Relaxed point defects in TiO2 (Pbca)

Each is one defect in a periodic cell, named by the atoms that it adds and removes. Nearby atoms may have rearranged, and its site needn't be the most stable one. Unless it was free, the lattice is the bulk crystal's, which may come from another functional.

One interstitial Ga atom (GaO64Ti32, charge +3), loosely relaxed in r2SCAN:
97
Lattice="0 9.1885 -5.4542 0 -9.1885 -5.4542 -10.2708 0 -5.4542" pbc="T T T"
O -8.658 0.09 -14.443
Ti -8.373 -1.168 -13.104
Ti -9.538 3.381 -13.101
O -10.053 -2.128 -13.006
O -7.869 2.469 -13.011
O -6.719 -0.086 -12.81
O -8.654 -4.687 -11.693
O -9.282 -0.108 -11.718
O -8.629 4.496 -11.712
O -4.013 -0.005 -11.648
Ga -2.313 0.922 -11.57
O -7.45 -2.103 -11.479
O -5.302 2.485 -11.468
Ti -6.971 3.397 -11.453
Ti -5.826 -1.185 -11.435
Ti -9.534 -8 -10.381
Ti -8.386 -3.415 -10.36
Ti -9.512 1.188 -10.419
Ti -8.346 5.731 -10.362
O -7.902 -7.062 -10.291
Ti -3.25 -3.352 -10.345
O -10.059 -2.466 -10.277
O -4.924 -2.45 -10.268
O -1.095 0.16 -10.256
O -7.871 2.128 -10.283
O -2.76 2.178 -10.264
Ti -4.616 1.25 -10.172
O -10.04 6.73 -10.241
O -6.74 -4.495 -10.068
O -6.09 0.111 -10.064
O -6.733 4.687 -10.074
O -9.312 -4.5 -8.985
O -4.146 -4.507 -8.969
O -8.659 0.104 -8.969
O -9.317 4.682 -8.98
O -4.181 4.708 -8.964
O -3.504 0.153 -8.936
O -5.312 -7.069 -8.755
O -7.491 -2.477 -8.761
O -2.357 -2.439 -8.789
O -0.162 2.095 -8.791
O -7.497 6.712 -8.76
Ti -6.982 -8.003 -8.707
Ti -5.813 -3.403 -8.696
Ti -0.687 -3.379 -8.716
O -5.377 2.157 -8.708
Ti -5.852 5.775 -8.693
Ti -7.084 1.211 -8.648
Ti -1.858 1.23 -8.59
Ti -9.571 3.403 -7.656
Ti -3.277 7.944 -7.733
Ti -4.417 -5.784 -7.648
Ti -8.356 -1.189 -7.639
Ti -3.274 -1.165 -7.627
Ti -4.411 3.486 -7.564
O -10.046 -2.152 -7.548
O -4.935 -2.12 -7.544
O -7.912 2.475 -7.529
O -2.75 2.494 -7.53
O -4.938 7.101 -7.53
O -2.715 -6.849 -7.435
O -6.037 -4.711 -7.355
O -1.582 -0.102 -7.361
O -0.92 4.506 -7.353
O -0.927 -4.649 -7.348
O -6.757 -0.094 -7.346
O -6.082 4.524 -7.33
O -3.485 -4.657 -6.264
O -4.182 -0.085 -6.255
O -9.311 -0.138 -6.234
O -3.488 4.536 -6.246
O -0.256 -6.765 -6.079
O -0.173 2.467 -6.074
O -2.341 7.064 -6.086
Ti -1.814 -5.576 -5.976
O -7.493 -2.134 -6.038
O -2.366 -2.114 -6.048
Ti -5.841 -1.188 -5.979
Ti -0.666 -1.248 -6.012
O -5.313 2.505 -6.024
Ti -6.991 3.432 -5.952
Ti -1.816 3.474 -5.98
Ti -0.589 7.837 -5.995
Ti -3.308 -3.363 -4.901
Ti -4.459 1.181 -4.921
O -4.947 -2.446 -4.804
O -2.755 2.167 -4.825
O -0.915 0.087 -4.675
O -1.609 -4.459 -4.587
O -6.084 0.116 -4.64
O -1.591 4.718 -4.624
O -3.506 0.094 -3.562
Ti -1.819 1.188 -3.492
O -0.184 2.143 -3.365
O -2.362 -2.461 -3.347
Ti -0.658 -3.419 -3.25
O -1.567 -0.116 -1.983
